Relaxed point defects in Ga2MgSnN4 (Pmn21)

Each is one defect in a periodic cell, named by the atoms that it adds and removes. Nearby atoms may have rearranged, and its site needn't be the most stable one. Unless it was free, the lattice is the bulk crystal's, which may come from another functional.

One N vacancy (Ga16Mg8N31Sn8, charge +3), relaxed in r2SCAN:
63
Lattice="6.5926 5.728 -5.3276 6.5926 -5.728 -5.3276 -6.5926 5.728 -5.3276" pbc="T T T"
N 6.593 4.73 -13.911
Ga 4.936 3.848 -13.311
Ga 8.25 3.848 -13.311
N 1.688 3.737 -11.37
N 4.946 3.739 -11.374
N 8.241 3.739 -11.374
N 1.655 9.479 -11.374
N 3.301 6.742 -11.257
N 3.29 1.014 -11.242
N 6.594 1.02 -11.224
N 9.898 1.014 -11.242
Ga 1.645 1.937 -10.672
Mg 6.593 4.736 -10.68
Sn 3.312 4.765 -10.677
Ga 1.659 7.672 -10.689
Ga 4.898 1.951 -10.639
Ga 8.29 1.951 -10.639
N -1.642 1.968 -8.714
N 1.645 1.967 -8.713
N 4.945 1.998 -8.701
N 8.242 1.997 -8.701
N -1.672 7.725 -8.726
N 1.674 7.725 -8.726
N 3.299 -1.04 -8.589
N 9.887 -1.04 -8.589
N 3.343 4.72 -8.592
N 6.594 4.744 -8.598
N 6.594 -1.008 -8.528
Ga 4.923 -1.96 -8.012
Ga 8.264 -1.96 -8.012
Mg 3.329 0.938 -8.02
Mg 9.859 0.939 -8.021
Sn 0.001 0.974 -7.972
Sn 6.593 1.002 -8.028
Ga 5.011 3.806 -7.989
Ga 8.176 3.805 -7.989
Mg 3.31 6.723 -7.999
Ga -2.045 3.572 -7.869
Ga 2.049 3.57 -7.868
Sn 0.001 7.016 -7.901
N 4.906 -1.991 -6.042
N -1.662 3.748 -6.043
N 1.664 3.747 -6.042
N 4.939 3.751 -6.046
N 6.594 -4.69 -5.909
N 0.001 1.027 -5.911
N 3.293 1.013 -5.929
N 6.594 1.047 -5.92
Mg 6.593 -0.978 -5.824
Ga 4.936 1.944 -5.361
Ga 4.95 -3.791 -5.345
Sn 3.283 -0.964 -5.349
Ga -1.641 1.908 -5.311
Ga 1.644 1.907 -5.31
Mg 0.001 4.716 -5.322
Mg 6.593 4.748 -5.349
Sn -3.322 4.778 -5.323
Sn 3.325 4.778 -5.323
N -1.642 1.978 -3.379
N 1.643 1.978 -3.377
N 3.251 -1.008 -3.263
Sn 0.001 0.984 -2.661
Mg 3.284 0.995 -2.671

One N vacancy (Ga16Mg8N31Sn8, charge -3), loosely relaxed in r2SCAN:
63
Lattice="6.5926 5.728 -5.3276 6.5926 -5.728 -5.3276 -6.5926 5.728 -5.3276" pbc="T T T"
N 6.508 4.59 -13.911
Ga 4.909 3.746 -13.313
Ga 8.193 3.798 -13.333
Mg 3.367 6.712 -13.346
N 4.916 3.727 -11.356
N 8.244 3.738 -11.368
N 1.648 3.805 -11.436
N 1.643 9.476 -11.357
N 3.278 6.759 -11.263
N 3.307 1.018 -11.244
N 6.6 1.036 -11.239
N 9.91 1.038 -11.226
Mg 6.574 4.727 -10.68
Sn 3.287 4.775 -10.656
Ga 1.641 7.664 -10.654
Ga 4.935 1.928 -10.648
Ga 8.255 1.933 -10.646
Mg -0.004 10.494 -10.643
Ga 1.667 2.023 -10.511
N -1.533 1.946 -8.673
N 4.91 1.977 -8.688
N 8.252 1.965 -8.688
N -1.691 7.658 -8.711
N 1.636 7.695 -8.7
N 3.277 -1.015 -8.574
N 6.561 -0.991 -8.618
N 9.896 -1.023 -8.586
N 0.02 4.721 -8.592
N 6.622 4.688 -8.589
N 3.384 4.818 -8.58
Mg 3.132 1.05 -8.058
Ga 1.731 3.676 -8.123
Ga 4.931 -1.908 -7.985
Ga 8.232 -1.914 -8.038
Sn 0.268 0.92 -8.018
Sn 6.577 0.976 -8
Ga -1.602 3.762 -7.997
Ga 4.954 3.815 -7.995
Ga 8.251 3.784 -7.983
Sn -0.017 6.687 -7.998
Mg 3.313 6.772 -7.982
N 1.654 3.746 -6.084
N 4.939 -1.971 -6.031
N -1.664 3.756 -6.043
N 4.942 3.758 -6.043
N 6.623 -4.678 -5.917
N 3.276 1.028 -5.949
N 6.575 1.038 -5.922
N -0.063 0.99 -5.839
Ga 1.595 1.932 -5.364
Mg 0.005 4.737 -5.382
Ga 4.99 -3.794 -5.294
Sn 3.289 -0.953 -5.343
Mg 6.597 -0.983 -5.347
Ga -1.66 1.936 -5.328
Ga 4.916 1.944 -5.336
Sn -3.305 4.772 -5.326
Sn 3.276 4.761 -5.344
N -1.663 2.04 -3.379
N 1.63 1.993 -3.399
N 3.312 -1.049 -3.252
Sn -0.024 0.978 -2.682
Mg 3.257 0.973 -2.676

One N vacancy (Ga16Mg8N31Sn8, charge +1), loosely relaxed in r2SCAN:
63
Lattice="6.5926 5.728 -5.3276 6.5926 -5.728 -5.3276 -6.5926 5.728 -5.3276" pbc="T T T"
N 6.594 4.734 -13.919
Ga 4.978 3.758 -13.323
Ga 8.21 3.757 -13.323
N 4.95 3.742 -11.375
N 8.237 3.742 -11.376
N 1.668 3.759 -11.358
N 1.656 9.473 -11.372
N 6.593 1.002 -11.273
N 3.304 6.748 -11.256
N 3.289 1.019 -11.239
N 9.899 1.019 -11.239
Ga 1.651 1.948 -10.666
Ga 4.963 1.93 -10.683
Ga 8.224 1.93 -10.685
Mg 6.594 4.737 -10.681
Sn 3.324 4.766 -10.683
Ga 1.649 7.667 -10.648
N -1.625 2.02 -8.703
N 1.626 2.02 -8.704
N 4.948 1.99 -8.722
N 8.24 1.989 -8.723
N -1.61 7.679 -8.702
N 1.614 7.68 -8.704
N 3.274 -1.035 -8.571
N 6.593 -1.007 -8.558
N 9.914 -1.036 -8.571
N 3.344 4.73 -8.594
N 6.593 4.737 -8.588
Sn 0.004 6.513 -8.057
Ga 4.933 -1.93 -7.996
Ga 8.254 -1.93 -7.996
Sn 0.001 0.975 -7.983
Mg 3.306 0.987 -8.022
Sn 6.594 0.99 -8.022
Mg 9.881 0.985 -8.023
Ga 4.98 3.787 -7.991
Ga 8.207 3.787 -7.992
Mg 3.29 6.742 -8.009
Ga -1.851 3.737 -7.923
Ga 1.849 3.739 -7.926
N 4.926 -1.969 -6.029
N 4.939 3.745 -6.043
N -1.661 3.761 -6.029
N 1.663 3.761 -6.03
N 6.593 -4.685 -5.91
N 0 1.035 -5.911
N 3.292 1.021 -5.928
N 6.594 1.045 -5.938
Mg 6.594 -0.959 -5.538
Sn 3.269 -0.96 -5.356
Mg 6.594 4.743 -5.354
Ga 4.944 -3.78 -5.337
Ga -1.648 1.932 -5.318
Ga 1.649 1.932 -5.32
Ga 4.946 1.94 -5.318
Mg 0.002 4.745 -5.322
Sn -3.322 4.775 -5.315
Sn 3.324 4.776 -5.315
N -1.641 1.993 -3.373
N 1.643 1.993 -3.374
N 3.251 -0.998 -3.267
Sn 0.002 0.985 -2.665
Mg 3.304 1.015 -2.681

One N vacancy (Ga16Mg8N31Sn8, charge -1), loosely relaxed in r2SCAN:
63
Lattice="6.5926 5.728 -5.3276 6.5926 -5.728 -5.3276 -6.5926 5.728 -5.3276" pbc="T T T"
N 6.532 4.63 -13.91
Ga 4.914 3.766 -13.339
Ga 8.197 3.789 -13.324
N 1.656 3.876 -11.472
N 4.922 3.732 -11.374
N 8.24 3.74 -11.358
N 1.645 9.481 -11.352
N 3.288 6.771 -11.264
N 3.263 1.037 -11.201
N 6.591 1.024 -11.241
N 9.906 1.016 -11.223
Ga 8.248 1.932 -10.651
Sn 3.309 4.797 -10.678
Ga 1.641 7.668 -10.659
Ga 4.928 1.934 -10.648
Ga 1.676 2.14 -10.554
Mg 6.573 4.714 -10.647
N 9.885 -1.029 -8.653
N -1.525 1.933 -8.656
N 4.9 1.974 -8.689
N 8.24 1.972 -8.695
N -1.671 7.666 -8.7
N 1.638 7.696 -8.703
N 3.275 -1.032 -8.576
N 6.564 -0.995 -8.64
N -0.013 4.719 -8.608
N 3.359 4.778 -8.594
N 6.612 4.718 -8.547
Ga 1.686 3.723 -8.226
Ga 8.237 -1.899 -8.058
Ga 4.937 -1.919 -7.983
Mg 3.191 0.983 -8.008
Sn 6.575 0.971 -8.01
Mg 9.946 0.98 -8.039
Ga -1.626 3.748 -7.99
Ga 4.956 3.802 -7.995
Ga 8.247 3.781 -7.971
Sn -0.006 6.691 -8.001
Mg 3.302 6.757 -7.985
Sn 0.222 0.903 -7.916
N 1.655 3.688 -6.186
N 4.934 -1.979 -6.025
N 4.949 3.747 -6.048
N -1.672 3.751 -6.035
N 6.658 -4.645 -5.881
N 3.291 1.008 -5.917
N 6.578 1.042 -5.93
N -0.072 0.981 -5.78
Mg 6.584 -0.966 -5.368
Mg 0.012 4.712 -5.416
Sn 3.274 4.731 -5.405
Ga 4.99 -3.794 -5.275
Sn 3.288 -0.972 -5.324
Ga -1.667 1.94 -5.299
Ga 1.604 1.908 -5.35
Ga 4.932 1.937 -5.327
Sn -3.307 4.769 -5.326
Mg 6.59 4.771 -5.325
N 1.646 2.002 -3.392
N -1.647 2.008 -3.336
N 3.304 -1.044 -3.238
Sn 0.013 0.995 -2.656
Mg 3.267 0.987 -2.657

One N vacancy (Ga16Mg8N31Sn8, charge +2, atomic moments summing to 0.6 μB), loosely relaxed in r2SCAN:
63
Lattice="6.5926 5.728 -5.3276 6.5926 -5.728 -5.3276 -6.5926 5.728 -5.3276" pbc="T T T"
N 6.594 4.735 -13.917
Ga 4.966 3.798 -13.315
Ga 8.221 3.798 -13.315
N 1.68 3.747 -11.363
N 4.949 3.745 -11.373
N 8.238 3.744 -11.373
N 1.655 9.476 -11.373
N 3.302 6.746 -11.256
N 3.29 1.016 -11.24
N 6.594 1.016 -11.249
N 9.898 1.016 -11.24
Ga 1.649 1.942 -10.669
Ga 4.934 1.942 -10.669
Ga 8.254 1.942 -10.669
Mg 6.594 4.737 -10.679
Sn 3.319 4.767 -10.682
Ga 1.654 7.672 -10.663
N -1.633 1.994 -8.708
N 1.635 1.993 -8.708
N 4.946 1.994 -8.716
N 8.241 1.994 -8.716
N -1.639 7.71 -8.712
N 1.642 7.709 -8.713
N 3.284 -1.038 -8.578
N 9.904 -1.038 -8.578
N 3.347 4.728 -8.593
N 6.594 4.743 -8.591
N 6.594 -1.007 -8.537
Ga 4.925 -1.944 -8.004
Ga 8.262 -1.943 -8.004
Sn 0.001 0.973 -7.975
Mg 3.32 0.961 -8.02
Sn 6.594 1 -8.028
Mg 9.868 0.962 -8.02
Ga 4.998 3.796 -7.991
Ga 8.189 3.796 -7.991
Sn 0.001 6.707 -8.004
Mg 3.298 6.737 -8.004
Ga -1.966 3.646 -7.89
Ga 1.969 3.645 -7.89
N 4.914 -1.982 -6.036
N 4.939 3.749 -6.046
N -1.663 3.755 -6.032
N 1.665 3.755 -6.032
N 6.594 -4.687 -5.907
N 0.001 1.032 -5.909
N 3.293 1.018 -5.928
N 6.593 1.053 -5.932
Mg 6.593 -0.964 -5.702
Sn 3.275 -0.961 -5.354
Mg 6.594 4.745 -5.351
Ga 4.946 -3.786 -5.342
Ga -1.645 1.919 -5.313
Ga 1.648 1.919 -5.313
Ga 4.941 1.944 -5.335
Mg 0.001 4.735 -5.321
Sn -3.326 4.778 -5.316
Sn 3.328 4.778 -5.316
N -1.641 1.987 -3.375
N 1.643 1.987 -3.375
N 3.247 -1 -3.266
Sn 0.001 0.987 -2.659
Mg 3.296 1.009 -2.677

One Mg vacancy (Ga16Mg7N32Sn8, charge -2), relaxed in r2SCAN:
63
Lattice="6.5926 5.728 -5.3276 6.5926 -5.728 -5.3276 -6.5926 5.728 -5.3276" pbc="T T T"
N 6.596 4.71 -13.907
Ga 4.937 3.79 -13.3
Ga 8.255 3.792 -13.3
N 1.702 3.679 -11.423
N 4.937 3.772 -11.351
N 8.255 3.772 -11.35
N 1.676 9.502 -11.372
N 6.595 1.063 -11.271
N 3.315 1.002 -11.244
N 9.876 1.003 -11.244
N 3.29 6.733 -11.25
Ga 1.639 1.959 -10.665
Ga 4.956 1.951 -10.659
Ga 8.235 1.951 -10.659
Sn 3.221 4.743 -10.673
Mg 6.596 4.739 -10.672
Ga 1.644 7.676 -10.666
N 6.596 -1.011 -8.652
N -1.644 1.969 -8.705
N 1.651 1.969 -8.704
N 4.962 1.973 -8.705
N 8.23 1.974 -8.705
N -1.646 7.72 -8.706
N 1.654 7.721 -8.706
N 3.304 -1.025 -8.58
N 9.889 -1.025 -8.58
N 3.292 4.698 -8.585
N 6.596 4.711 -8.58
N 0.004 4.698 -8.383
Sn 0.004 6.676 -8.051
Ga 4.975 -1.94 -7.982
Ga 8.218 -1.94 -7.983
Sn 0.004 0.97 -8.008
Mg 3.307 0.989 -8.017
Mg 9.884 0.989 -8.017
Ga -1.628 3.791 -7.999
Ga 1.635 3.791 -7.998
Ga 4.94 3.782 -7.997
Ga 8.251 3.782 -7.997
Mg 3.297 6.718 -8.008
Sn 6.596 0.938 -7.947
N 4.896 -2.05 -6.095
N -1.669 3.713 -6.027
N 1.675 3.714 -6.027
N 4.923 3.774 -6.044
N 6.597 -4.731 -5.908
N 0.003 1.018 -5.927
N 3.308 1.005 -5.922
N 6.596 1.186 -5.936
Mg 0.003 4.748 -5.435
Ga 4.96 -3.77 -5.338
Sn 3.378 -0.984 -5.346
Ga -1.653 1.915 -5.327
Ga 1.659 1.915 -5.328
Ga 4.955 1.947 -5.339
Mg 6.596 4.718 -5.35
Sn -3.278 4.76 -5.326
Sn 3.284 4.76 -5.327
N -1.633 1.961 -3.382
N 1.64 1.961 -3.383
N 3.307 -1.03 -3.258
Sn 0.003 0.962 -2.657
Mg 3.302 0.99 -2.681

One Mg vacancy (Ga16Mg7N32Sn8, charge -1, atomic moments summing to 0.7 μB), loosely relaxed in r2SCAN:
63
Lattice="6.5926 5.728 -5.3276 6.5926 -5.728 -5.3276 -6.5926 5.728 -5.3276" pbc="T T T"
N 6.596 4.711 -13.898
Ga 4.934 3.792 -13.311
Ga 8.257 3.793 -13.31
N 1.717 3.649 -11.442
N 4.906 3.77 -11.356
N 8.285 3.771 -11.355
N 1.675 9.503 -11.372
N 6.596 1.073 -11.276
N 3.309 1.012 -11.243
N 9.882 1.012 -11.242
N 3.287 6.742 -11.25
Ga 4.955 1.948 -10.655
Ga 8.236 1.949 -10.655
Mg 6.596 4.736 -10.677
Sn 3.227 4.776 -10.65
Ga 1.637 7.681 -10.665
Ga 1.632 1.913 -10.645
N -1.641 1.97 -8.698
N 1.648 1.97 -8.698
N 4.96 1.977 -8.707
N 8.231 1.978 -8.707
N -1.645 7.722 -8.707
N 1.653 7.723 -8.707
N 3.311 -1.023 -8.576
N 6.595 -1 -8.65
N 9.88 -1.024 -8.576
N 3.287 4.698 -8.579
N 6.595 4.706 -8.588
N 0.004 4.696 -8.396
Sn 0.004 6.674 -8.058
Ga 4.983 -1.939 -8.028
Ga 8.208 -1.939 -8.029
Sn 0.003 0.969 -7.995
Mg 3.31 0.993 -8.014
Mg 9.881 0.993 -8.015
Ga -1.626 3.791 -7.989
Ga 1.633 3.79 -7.989
Ga 4.942 3.783 -7.996
Ga 8.249 3.783 -7.996
Mg 3.293 6.72 -8.008
Sn 6.596 0.955 -7.947
N 4.883 -2.079 -6.114
N -1.668 3.72 -6.022
N 1.675 3.72 -6.021
N 4.925 3.775 -6.045
N 6.596 -4.739 -5.911
N 0.003 1.018 -5.918
N 3.312 1.013 -5.922
N 6.596 1.164 -5.932
Mg 0.003 4.758 -5.441
Ga 4.968 -3.814 -5.317
Sn 3.374 -0.953 -5.323
Ga -1.651 1.919 -5.326
Ga 1.658 1.919 -5.326
Ga 4.962 1.952 -5.338
Mg 6.596 4.71 -5.344
Sn -3.283 4.76 -5.329
Sn 3.289 4.76 -5.329
N -1.633 1.959 -3.379
N 1.64 1.959 -3.378
N 3.311 -1.03 -3.251
Sn 0.003 0.951 -2.663
Mg 3.307 0.992 -2.681

One Ga vacancy (Ga15Mg8N32Sn8, charge -3), loosely relaxed in r2SCAN:
63
Lattice="6.5926 5.728 -5.3276 6.5926 -5.728 -5.3276 -6.5926 5.728 -5.3276" pbc="T T T"
N 6.596 4.71 -13.908
Ga 4.948 3.807 -13.315
Ga 8.238 3.798 -13.324
Mg 3.309 6.706 -13.302
N 1.6 3.962 -11.479
N 3.55 0.899 -11.354
N 4.947 3.743 -11.362
N 8.235 3.76 -11.365
N 1.665 9.46 -11.365
N 9.831 1.037 -11.269
N 6.645 1.044 -11.242
N 3.319 6.725 -11.213
Ga 4.953 1.911 -10.662
Sn 3.239 4.687 -10.673
Mg 6.578 4.763 -10.684
Ga 1.668 7.645 -10.659
Ga 8.241 1.949 -10.644
N -1.669 1.989 -8.71
N 4.986 1.986 -8.698
N 8.245 1.971 -8.682
N -1.639 7.728 -8.716
N 1.638 7.708 -8.702
N 3.292 -1.036 -8.581
N 6.558 -0.999 -8.636
N 9.922 -1.008 -8.618
N -0.015 4.732 -8.557
N 3.307 4.708 -8.577
N 6.611 4.73 -8.598
N 1.686 2 -8.532
Sn 0.045 1.008 -8.084
Mg 3.298 1.004 -8.054
Ga 4.944 -1.941 -8.006
Ga 8.245 -1.916 -7.999
Sn 6.6 0.949 -7.977
Ga -1.66 3.785 -7.978
Ga 1.652 3.766 -7.979
Ga 4.963 3.801 -8.004
Ga 8.233 3.795 -7.991
Sn -0.014 6.71 -7.983
Mg 3.313 6.72 -8.032
N 4.926 3.714 -6.056
N 4.917 -1.97 -6.047
N -1.65 3.701 -6.038
N 1.659 3.788 -6.001
N 6.333 -4.864 -5.924
N -0.009 1.012 -5.948
N 3.302 1.006 -5.919
N 6.579 1.033 -5.9
Ga 1.625 1.941 -5.368
Mg -0.021 4.753 -5.378
Sn 3.321 4.789 -5.358
Ga 4.921 -3.8 -5.345
Sn 3.287 -0.963 -5.339
Mg 6.591 -1.025 -5.326
Ga -1.628 1.91 -5.325
Ga 4.932 1.932 -5.332
Mg 6.584 4.713 -5.348
Sn -3.281 4.786 -5.349
N -1.622 1.985 -3.378
N 1.633 1.991 -3.401
N 3.285 -1.03 -3.267
Mg 3.287 1.014 -2.665
Sn 0.018 0.992 -2.567

One Ga vacancy (Ga15Mg8N32Sn8, charge -2, atomic moments summing to 0.7 μB), loosely relaxed in r2SCAN:
63
Lattice="6.5926 5.728 -5.3276 6.5926 -5.728 -5.3276 -6.5926 5.728 -5.3276" pbc="T T T"
N 6.595 4.717 -13.907
Ga 4.952 3.803 -13.321
Ga 8.239 3.8 -13.328
Mg 3.31 6.712 -13.323
N 1.615 3.99 -11.483
N 3.552 0.912 -11.373
N 4.948 3.74 -11.364
N 8.238 3.752 -11.372
N 1.662 9.462 -11.365
N 9.833 1.031 -11.252
N 6.642 1.043 -11.23
N 3.302 6.714 -11.231
Ga 4.953 1.907 -10.658
Mg 6.592 4.757 -10.69
Ga 1.659 7.653 -10.652
Ga 8.24 1.946 -10.642
Sn 3.312 4.722 -10.631
N -1.664 1.992 -8.71
N 4.979 1.987 -8.696
N 8.243 1.974 -8.681
N -1.636 7.727 -8.719
N 1.638 7.706 -8.701
N 3.292 -1.026 -8.585
N 6.577 -1.007 -8.612
N 9.909 -1.017 -8.604
N 1.682 2.022 -8.555
N 3.31 4.715 -8.559
N 6.608 4.722 -8.606
N -0.016 4.734 -8.546
Ga 8.246 -1.95 -8.062
Sn 0.043 1.012 -8.084
Mg 3.293 1.009 -8.055
Ga 4.937 -1.944 -8.007
Sn 6.599 0.959 -7.987
Ga -1.667 3.787 -7.975
Ga 1.645 3.779 -7.963
Ga 4.971 3.797 -7.991
Ga 8.234 3.796 -7.992
Sn -0.015 6.714 -7.97
Mg 3.309 6.733 -8.008
N 4.915 -1.979 -6.051
N -0.008 1.011 -5.951
N -1.666 3.704 -6.033
N 4.938 3.71 -6.045
N 1.658 3.786 -5.992
N 6.349 -4.845 -5.936
N 3.299 1.006 -5.919
N 6.595 1.004 -5.905
Ga 1.625 1.938 -5.37
Sn -3.294 4.799 -5.351
Mg -0.025 4.751 -5.373
Sn 3.326 4.784 -5.355
Ga 4.922 -3.807 -5.345
Sn 3.283 -0.967 -5.344
Mg 6.546 -1.03 -5.291
Ga -1.63 1.913 -5.332
Ga 4.938 1.922 -5.332
Mg 6.591 4.729 -5.347
N -1.632 1.984 -3.39
N 1.628 1.971 -3.397
N 3.283 -1.034 -3.273
Mg 3.295 0.997 -2.683
Sn -0.002 0.975 -2.586

One Sn vacancy (Ga16Mg8N32Sn7, charge -4), relaxed in r2SCAN:
63
Lattice="6.5926 5.728 -5.3276 6.5926 -5.728 -5.3276 -6.5926 5.728 -5.3276" pbc="T T T"
N 6.595 4.588 -13.928
Ga 5.006 3.819 -13.35
Ga 8.184 3.819 -13.35
Mg 3.42 6.723 -13.36
N 4.909 3.715 -11.366
N 8.28 3.715 -11.366
N 1.647 3.797 -11.383
N 1.646 9.47 -11.361
N 3.302 0.992 -11.259
N 9.887 0.993 -11.259
N 3.297 6.735 -11.258
N 6.595 1.036 -11.228
Mg 6.595 4.731 -10.786
Ga 1.584 1.938 -10.632
Ga 4.912 1.924 -10.632
Ga 8.277 1.924 -10.633
Mg 0.002 4.739 -10.646
Sn 3.298 4.753 -10.638
Ga 1.659 7.663 -10.647
Mg 0.002 10.558 -10.606
N -1.731 2.072 -8.796
N 1.735 2.073 -8.795
N 4.936 1.939 -8.677
N 8.254 1.939 -8.678
N -1.665 7.669 -8.702
N 1.67 7.669 -8.702
N 3.286 -1.018 -8.592
N 6.595 -1.003 -8.613
N 9.903 -1.019 -8.592
N 6.594 4.615 -8.606
N 3.341 4.748 -8.562
N 0.002 4.763 -8.568
Ga 4.927 -1.91 -7.987
Ga 8.262 -1.911 -7.987
Mg 3.177 0.995 -8.033
Sn 6.595 0.961 -7.993
Ga -1.628 3.732 -8.038
Ga 1.632 3.733 -8.038
Ga 4.951 3.773 -7.99
Ga 8.237 3.773 -7.991
Sn 0.003 6.726 -7.99
Mg 3.312 6.73 -7.987
N 6.595 -4.686 -6.101
N 4.95 -1.931 -6.056
N -1.656 3.753 -6.061
N 1.661 3.754 -6.061
N 4.951 3.742 -6.033
N 3.3 1.007 -5.931
N 6.595 1.026 -5.912
Mg 0.002 4.727 -5.381
Ga 5.013 -3.79 -5.305
Sn 3.298 -0.975 -5.31
N 0.003 0.99 -5.344
Ga -1.631 1.938 -5.342
Ga 1.637 1.938 -5.342
Ga 4.938 1.935 -5.319
Sn -3.3 4.753 -5.339
Sn 3.304 4.754 -5.339
N -1.719 2.052 -3.357
N 1.724 2.051 -3.357
N 3.256 -0.98 -3.235
Sn 0.002 0.968 -2.958
Mg 3.285 1.002 -2.659

One Sn vacancy (Ga16Mg8N32Sn7, charge -3, atomic moments summing to 0.7 μB), relaxed in r2SCAN:
63
Lattice="6.5926 5.728 -5.3276 6.5926 -5.728 -5.3276 -6.5926 5.728 -5.3276" pbc="T T T"
N 6.595 4.607 -13.927
Ga 5.012 3.816 -13.352
Ga 8.178 3.816 -13.352
Mg 3.441 6.705 -13.348
N 4.912 3.714 -11.369
N 8.278 3.714 -11.369
N 1.649 3.793 -11.373
N 1.649 9.471 -11.362
N 3.303 6.74 -11.259
N 3.289 0.999 -11.24
N 6.595 1.034 -11.226
N 9.901 0.999 -11.24
Mg 6.595 4.733 -10.793
Ga 1.574 1.936 -10.686
Mg 0.002 4.752 -10.656
Sn 3.307 4.76 -10.652
Ga 4.917 1.926 -10.637
Ga 8.272 1.926 -10.637
Ga 1.658 7.663 -10.649
Mg 0.002 10.544 -10.611
N -1.658 2.076 -8.799
N 1.662 2.076 -8.8
N 4.912 1.938 -8.68
N 8.278 1.938 -8.679
N -1.667 7.668 -8.703
N 1.672 7.667 -8.702
N 3.284 -1.02 -8.585
N 6.595 -1.005 -8.601
N 9.906 -1.021 -8.585
N 6.594 4.611 -8.609
N 3.321 4.717 -8.569
N 0.002 4.77 -8.572
Ga 4.927 -1.913 -7.983
Ga 8.263 -1.914 -7.983
Mg 3.155 0.977 -8.021
Sn 6.595 0.966 -7.999
Ga -1.615 3.777 -8.019
Ga 1.62 3.776 -8.019
Ga 4.953 3.77 -7.987
Ga 8.236 3.77 -7.987
Mg -3.301 6.719 -7.984
Sn 0.002 6.737 -7.989
Mg 3.306 6.719 -7.984
N 6.595 -4.694 -6.107
N -1.656 3.756 -6.057
N 1.66 3.756 -6.057
N 4.948 -1.935 -6.045
N 4.948 3.743 -6.034
N 3.294 1.012 -5.932
N 6.595 1.032 -5.921
Ga 5.023 -3.792 -5.358
N 0.002 0.994 -5.352
Mg 0.002 4.729 -5.365
Sn 3.29 -0.968 -5.324
Ga -1.632 1.941 -5.329
Ga 1.637 1.941 -5.329
Ga 4.939 1.936 -5.321
Sn -3.303 4.751 -5.329
Sn 3.308 4.751 -5.329
N -1.723 2.044 -3.347
N 1.728 2.043 -3.347
N 3.275 -1.011 -3.242
Sn 0.002 0.962 -2.971

One interstitial N atom (Ga16Mg8N33Sn8, charge +1, atomic moments summing to 1.5 μB), loosely relaxed in r2SCAN:
65
Lattice="6.5926 5.728 -5.3276 6.5926 -5.728 -5.3276 -6.5926 5.728 -5.3276" pbc="T T T"
N 6.581 4.707 -13.811
Ga 4.916 3.792 -13.265
Ga 8.261 3.792 -13.28
N 1.69 9.438 -11.36
N 1.668 3.741 -11.316
N 4.922 3.751 -11.327
N 8.258 3.756 -11.34
N 3.292 6.744 -11.255
N 3.405 1.024 -11.214
N 6.597 1.035 -11.227
N 9.789 1.023 -11.229
N 0.548 0.746 -10.83
Mg 6.59 4.732 -10.733
Ga 5.011 1.952 -10.611
Ga 8.188 1.954 -10.621
Mg -0.005 4.73 -10.643
Sn 3.311 4.796 -10.623
Ga 1.662 7.639 -10.639
Ga 1.965 2.048 -10.491
Mg 0.034 10.204 -10.525
N -1.638 1.999 -8.703
N 4.968 1.996 -8.664
N 8.233 1.992 -8.679
N -1.649 7.727 -8.677
N 1.631 7.727 -8.692
N 3.285 -0.996 -8.561
N 1.703 2.038 -8.591
N 0.007 4.737 -8.558
N 6.596 4.695 -8.617
N 6.591 -1.001 -8.538
N 9.88 -1.019 -8.542
N 3.31 4.736 -8.546
Ga 4.933 -1.906 -7.983
Ga 8.229 -1.928 -7.954
Sn 0.023 0.991 -8.009
Mg 3.334 1 -7.952
Sn 6.603 0.984 -7.952
Mg 9.883 0.996 -7.998
Ga -1.642 3.828 -7.981
Ga 4.946 3.806 -7.964
Ga 8.25 3.798 -7.977
Mg -3.296 6.737 -7.974
Sn -0.006 6.718 -7.979
Mg 3.275 6.744 -7.991
Ga 1.655 3.854 -7.931
N 6.12 -4.667 -6.209
N 4.901 -1.934 -6.021
N -1.653 3.789 -6.042
N 1.655 3.796 -5.993
N 4.933 3.751 -6.009
N 3.29 1.045 -5.887
N 6.588 1.025 -5.878
N -0.005 1.059 -5.899
Ga -1.688 1.989 -5.382
Ga 4.675 -3.672 -5.277
Sn 3.266 -0.916 -5.297
Ga 4.934 1.935 -5.294
Ga 1.661 1.987 -5.338
Sn -3.299 4.772 -5.312
Mg -0.005 4.763 -5.311
Sn 3.304 4.78 -5.291
N -1.713 2.039 -3.434
N 1.644 1.997 -3.359
N 3.293 -1.001 -3.226
Sn -0.062 0.971 -2.981

One interstitial N atom (Ga16Mg8N33Sn8, charge +3), loosely relaxed in r2SCAN:
65
Lattice="6.5926 5.728 -5.3276 6.5926 -5.728 -5.3276 -6.5926 5.728 -5.3276" pbc="T T T"
N 6.487 4.731 -13.908
Ga 4.847 3.804 -13.306
Ga 7.806 3.627 -13.182
N 4.906 3.749 -11.369
N 1.627 3.753 -11.365
N 1.567 9.448 -11.425
N 3.266 1.075 -11.323
N 8.223 3.749 -11.345
N 6.563 1.014 -11.242
N 9.862 0.998 -11.249
N 3.269 6.749 -11.217
Ga 1.603 1.948 -10.661
Ga 4.931 1.947 -10.665
Ga 8.225 1.89 -10.655
Sn 3.27 4.758 -10.65
Mg 6.538 4.759 -10.677
Ga 1.631 7.662 -10.659
N 2.85 -0.755 -8.823
N -1.669 1.941 -8.708
N 8.206 1.935 -8.724
N 1.584 2.013 -8.714
N 4.949 2.008 -8.717
N -1.635 7.739 -8.703
N 1.597 7.725 -8.691
N 6.638 -1.008 -8.577
N 9.86 -1.013 -8.599
N -0.024 4.719 -8.607
N 3.267 4.712 -8.574
N 6.559 4.709 -8.62
N 3.803 -0.575 -8.238
Ga -1.595 3.724 -8.061
Ga 8.129 3.717 -8.077
Ga 8.287 -1.927 -7.973
Sn -0.025 0.977 -7.971
Sn 6.562 0.972 -7.979
Mg 9.86 0.98 -7.994
Ga 4.94 3.85 -8.005
Ga 1.593 3.851 -8.003
Sn -0.055 6.663 -7.982
Mg 3.268 6.736 -7.998
Ga 5.352 -2.131 -7.815
Mg 3.266 1.589 -7.75
N -1.641 3.731 -6.073
N 1.631 3.73 -6.06
N 4.904 3.733 -6.064
N 4.924 -1.999 -5.981
Sn -3.339 4.794 -5.998
N 6.569 -4.715 -5.916
N -0.043 1.031 -5.902
N 6.576 1.027 -5.909
N 3.269 1.017 -5.818
Sn 3.269 4.742 -5.351
Ga 4.906 -3.854 -5.308
Sn 3.271 -0.97 -5.297
Mg 6.597 -0.963 -5.334
Ga -1.689 1.936 -5.32
Ga 1.561 1.958 -5.295
Ga 4.972 1.957 -5.3
Mg -0.014 4.733 -5.342
Mg 6.547 4.733 -5.345
N -1.651 1.992 -3.351
N 1.579 2.007 -3.369
N 3.267 -1.035 -3.17
Mg 3.27 1.085 -2.811
Sn -0.001 0.918 -2.659
